Relaxed structures from a DFT study of the reaction Si-Si + NH3 → Si-NH2 + H-Si of one molecule with one Si-Si bond in amorphous SiOₓ with x = 1.5 (modelled as Si44O66)

They can include metastable forms, forms that only their symmetry keeps from distorting, and reference structures, such as a clean host or a free molecule. Many lattices were held, and may come from another functional. Learned potentials proposed many of the starting structures, and made any amorphous part.

A cell of the film with the gas or its products, at a minimum along the reaction's path (3 H, 1 N, 66 O and 44 Si atoms), relaxed in r2SCAN+rVV10:
114
Lattice="12.1691 0.0529 -0.1121 0.053 12.0625 -0.1557 -0.1116 -0.1557 11.8774" pbc="T T T"
Si 7.721 4.434 -0.045
O 2.372 6.073 0.007
O 0.723 0.685 0.159
O 2.854 11.173 0.273
O 3.107 1.683 0.662
O 5.592 7.251 0.686
Si 1.92 7.491 0.657
O 0.292 7.63 0.686
O 8.735 10.867 0.781
Si 11.296 6.561 0.93
Si 2.109 0.472 1.005
O 6.867 0.807 1.191
O 7.639 4.681 1.547
O 12.145 5.299 1.536
Si 7.905 11.823 1.779
O 10.216 7.091 2.011
O 2.487 7.606 2.17
Si 5.512 6.983 2.303
O 1.851 0.402 2.604
O 6.962 10.829 2.626
O 8.923 0.614 2.795
O 2.435 5.052 2.8
Si 7.291 5.545 2.887
Si 0.801 5.058 3.031
Si 3.329 6.436 2.972
O 5.712 8.464 3.013
O 8.328 8.576 3.002
Si 9.093 7.138 3.206
O 10.874 2.389 3.416
Si 6.991 9.403 3.381
Si 9.854 1.22 3.949
O 0.543 6.407 3.91
Si 12.087 3.304 4.045
O 6.831 4.446 4.024
Si 1.745 0.818 4.19
O 1.269 2.371 4.328
O 10.774 0.022 4.563
O 3.46 6.722 4.565
O 3.195 0.733 4.913
O 7.013 9.772 4.947
O 5.064 2.597 4.978
O 8.861 1.854 5.054
O 0.825 8.721 5.171
Si 6.028 3.873 5.315
Si 10.114 7.122 5.31
Si 0.278 7.181 5.302
Si 0.072 11.929 5.35
O 5.617 0 5.468
O 11.586 3.849 5.491
Si 4.553 1.203 5.654
O 5.139 5.097 5.907
O 9.684 5.654 5.939
Si 4.236 6.453 5.975
Si 6.37 10.776 6.06
O 9.479 8.347 6.184
O 5.183 7.737 6.275
Si 0.613 9.898 6.284
O 7.093 3.307 6.396
Si 8.418 2.382 6.518
O 1.11 6.475 6.51
Si 10.557 4.457 6.585
O 11.961 0.887 6.721
O 9.585 3.303 7.138
O 1.989 10.164 7.125
Si 5.189 9.103 7.238
O 11.657 9.435 7.235
O 4.373 1.378 7.272
O 9.392 10.741 7.313
Si 10.036 9.244 7.437
O 8.194 1.128 7.499
Si 2.442 6.486 7.468
Si 7.993 11.583 7.542
O 11.414 5.048 7.817
O 3.084 3.477 8.11
Si 3.035 9.404 8.131
O 1.978 1.059 8.207
Si 0.374 1.16 8.303
O 2.439 7.885 8.344
Si 3.335 1.904 8.395
O 12.082 2.675 8.673
Si 2.348 4.713 8.947
H 11.973 7.182 8.936
O 7.929 8.212 9
Si 0.076 4.2 9.089
Si 6.387 8.62 9.174
O 12.016 0.192 9.315
Si 9.58 8.14 9.433
H 0.007 8.723 9.388
N 11.684 7.933 9.566
O 3.023 10.121 9.604
O 9.576 6.535 9.837
Si 7.397 11.259 9.787
O 3.791 1.718 9.938
O 5.542 7.469 9.952
O 6.325 10.021 10.027
O 11.521 4.691 10.348
O 6.571 0.538 10.439
H 11.991 7.73 10.52
Si 12.046 11.719 10.679
O 9.617 9.084 10.801
O 0.66 10.235 10.775
Si 10.234 5.523 10.912
Si 3.414 5.165 10.983
O 6.657 5.309 11.028
Si 2.251 9.965 11.02
Si 5.413 6.358 11.112
Si 9.189 10.616 11.145
O 10.52 11.554 11.111
O 9.126 4.429 11.332
Si 4.075 2.14 11.497
O 7.194 2.766 11.538
O 2.427 8.473 11.58
Si 6.284 1.454 11.741
O 3.886 3.748 11.665

A cell of the film with the gas or its products, at a minimum along the reaction's path (3 H, 1 N, 66 O and 44 Si atoms), relaxed in r2SCAN+rVV10:
114
Lattice="12.1691 0.0529 -0.1121 0.053 12.0625 -0.1557 -0.1116 -0.1557 11.8774" pbc="T T T"
Si 6.302 1.705 -0.056
O 3.833 3.908 -0.007
Si 7.559 4.578 -0.029
O 2.666 11.147 0.295
O 0.543 0.688 0.385
Si 1.753 7.528 0.509
O 0.139 7.619 0.641
O 2.986 1.631 0.765
O 5.721 7.505 0.813
O 8.711 10.98 0.768
Si 11.217 6.525 0.95
Si 1.976 0.429 1.129
O 6.899 0.958 1.253
O 7.519 4.801 1.565
O 12.092 5.3 1.581
Si 7.889 11.904 1.8
O 10.114 7.064 2.001
O 2.416 7.654 1.979
Si 5.469 7.12 2.394
O 6.915 10.903 2.607
O 1.79 0.331 2.741
O 8.951 0.601 2.834
O 2.392 5.152 2.787
Si 3.248 6.567 2.894
O 8.262 8.64 2.93
Si 7.188 5.604 2.955
Si 0.768 5.11 3.072
Si 9.01 7.205 3.205
O 5.646 8.576 3.158
O 10.825 2.426 3.448
Si 6.966 9.493 3.394
O 0.475 6.47 3.927
Si 9.781 1.294 4.009
O 6.701 4.437 4.015
Si 12.048 3.333 4.076
Si 1.654 0.796 4.317
O 1.204 2.367 4.385
O 3.346 6.954 4.465
O 10.65 0.153 4.784
O 8.673 1.966 4.979
O 4.918 2.585 5.044
O 7.103 9.869 4.955
O 3.088 0.701 5.07
Si 5.843 3.915 5.301
Si 10.022 7.13 5.311
Si 0.208 7.134 5.387
O 0.659 8.716 5.35
O 5.562 -0.007 5.462
O 11.479 3.892 5.496
Si 12.074 -0.002 5.591
Si 4.485 1.172 5.737
O 9.446 5.611 5.684
O 4.905 5.154 5.756
Si 4.037 6.566 5.905
Si 6.333 10.783 6.066
O 5.134 7.743 6.247
O 9.434 8.27 6.337
O 6.913 3.368 6.409
Si 10.315 4.484 6.45
Si 0.469 9.915 6.448
Si 8.229 2.421 6.468
O 1.071 6.345 6.515
O 11.925 1.044 6.877
O 9.426 3.308 7.079
Si 5.109 9.107 7.194
O 1.887 10.237 7.182
O 8.087 1.139 7.427
O 4.406 1.26 7.379
O 9.276 10.697 7.444
O 11.571 9.413 7.456
Si 2.364 6.463 7.569
Si 9.956 9.212 7.567
Si 7.896 11.612 7.57
O 10.969 5.232 7.706
O 3.268 3.455 8.143
Si 2.973 9.446 8.118
O 1.991 1.132 8.27
O 2.383 7.94 8.323
Si 0.436 1.534 8.354
Si 3.394 1.891 8.489
O 0.363 3.156 8.485
H 5.1 5.156 8.597
Si 11.966 4.646 8.818
Si 3.634 4.932 8.78
H 0.27 6.772 8.938
N 0.887 5.958 9.036
O 7.643 8.005 9.195
Si 6.148 8.655 9.237
Si 9.228 8.181 9.519
O 11.946 0.927 9.558
O 3.045 10.173 9.59
Si 7.282 11.362 9.809
O 9.826 6.72 9.885
H 1.327 6.052 9.955
O 6.242 10.093 10.007
O 3.75 1.745 10.065
O 5.224 7.631 10.104
O 11.252 4.509 10.25
O 6.471 0.621 10.521
O 0.61 10.56 10.467
Si 11.91 -0.076 10.827
O 9.457 9.16 10.808
Si 10.173 5.52 10.937
Si 2.101 10.071 10.908
O 10.425 11.646 10.952
Si 3.467 5.19 11.123
O 6.56 5.52 11.065
Si 9.101 10.729 11.117
O 8.933 4.565 11.275
Si 5.322 6.548 11.31
O 2.119 8.539 11.397
O 6.979 2.928 11.532
Si 3.957 2.15 11.645
O 2.096 5.951 11.686

A cell of the film after the reaction (3 H, 1 N, 66 O and 44 Si atoms), relaxed in r2SCAN+rVV10:
114
Lattice="12.1691 0.0529 -0.1121 0.053 12.0625 -0.1557 -0.1116 -0.1557 11.8774" pbc="T T T"
O 2.082 6.104 -0.084
Si 7.367 4.706 -0.043
O 2.827 11.158 0.212
O 3.15 1.678 0.62
Si 1.778 7.574 0.553
O 0.176 7.796 0.66
O 8.858 11.145 0.712
O 5.798 7.449 0.762
Si 2.106 0.485 0.898
Si 11.25 6.673 0.883
O 6.855 0.952 1.034
O 7.053 4.737 1.54
O 12.12 5.402 1.458
Si 7.896 12.009 1.681
O 10.172 7.123 2.013
O 2.405 7.706 2.04
Si 5.48 7.186 2.353
O 1.767 0.443 2.487
O 7.011 10.925 2.484
O 2.411 5.174 2.724
O 8.802 0.855 2.758
Si 7.118 5.617 2.921
Si 3.278 6.582 2.851
Si 0.777 5.173 2.964
O 8.261 8.597 2.99
O 5.642 8.676 3.048
Si 9.016 7.142 3.181
Si 6.989 9.545 3.33
O 10.811 2.553 3.35
O 0.514 6.53 3.829
Si 9.775 1.41 3.901
Si 12.059 3.416 3.985
Si 1.67 0.869 4.071
O 6.756 4.513 4.077
O 1.208 2.428 4.205
O 3.425 6.923 4.428
O 10.669 0.166 4.468
O 3.124 0.784 4.788
O 7.049 9.984 4.878
O 8.813 2.064 5.019
O 4.929 2.703 5.067
Si 12.145 12.04 5.114
Si 0.237 7.288 5.228
O 0.885 8.79 5.191
Si 10.098 7.238 5.306
O 11.579 3.934 5.445
Si 5.904 3.983 5.357
O 5.542 0.118 5.461
Si 4.415 1.266 5.641
O 5.004 5.247 5.829
Si 4.125 6.631 5.87
Si 6.348 10.908 6.019
O 9.911 5.86 6.183
O 5.125 7.873 6.219
O 9.449 8.483 6.156
Si 0.555 9.998 6.242
O 6.996 3.435 6.432
Si 8.369 2.567 6.492
O 0.941 6.463 6.455
O 11.906 0.911 6.62
Si 10.688 4.526 6.66
O 1.922 10.416 7.042
O 9.53 3.495 7.1
O 4.113 1.321 7.248
Si 5.099 9.237 7.177
O 11.635 9.504 7.225
Si 2.318 6.634 7.328
O 9.38 10.867 7.312
O 8.201 1.271 7.437
Si 10.023 9.368 7.407
Si 7.982 11.736 7.482
O 11.667 4.742 7.936
Si 2.92 9.56 8.026
O 3.433 3.677 8.07
Si 0.203 1.166 8.239
O 1.707 1.715 8.168
O 2.267 8.063 8.151
Si 3.248 2.114 8.368
H 4.642 5.79 8.478
O 11.396 2.309 8.804
Si 3.305 5.157 8.762
O 7.677 8.177 9.043
O 0.148 -0.093 9.239
Si 6.174 8.79 9.2
Si 11.693 3.824 9.283
Si 9.267 8.34 9.367
O 2.925 10.209 9.529
O 9.847 6.87 9.724
Si 7.343 11.485 9.709
O 3.655 1.807 9.911
O 6.288 10.236 9.957
O 5.299 7.774 10.109
O 6.528 0.792 10.295
N 0.992 3.767 10.273
O 10.554 4.393 10.26
H 1.352 2.834 10.452
Si 12.098 11.688 10.529
O 9.467 9.292 10.684
O 0.582 10.163 10.829
O 10.527 11.716 10.823
O 6.205 5.362 10.913
Si 10.005 5.763 10.909
Si 2.193 9.96 10.955
Si 9.16 10.864 11.034
Si 3.304 5.326 11.06
H 0.911 4.242 11.172
Si 5.202 6.617 11.24
Si 4.023 2.276 11.447
O 7.263 2.988 11.435
O 2.423 8.455 11.456
Si 6.294 1.69 11.626
O 8.635 5.32 11.616
O 3.696 3.854 11.682
O 0.656 0.565 11.848
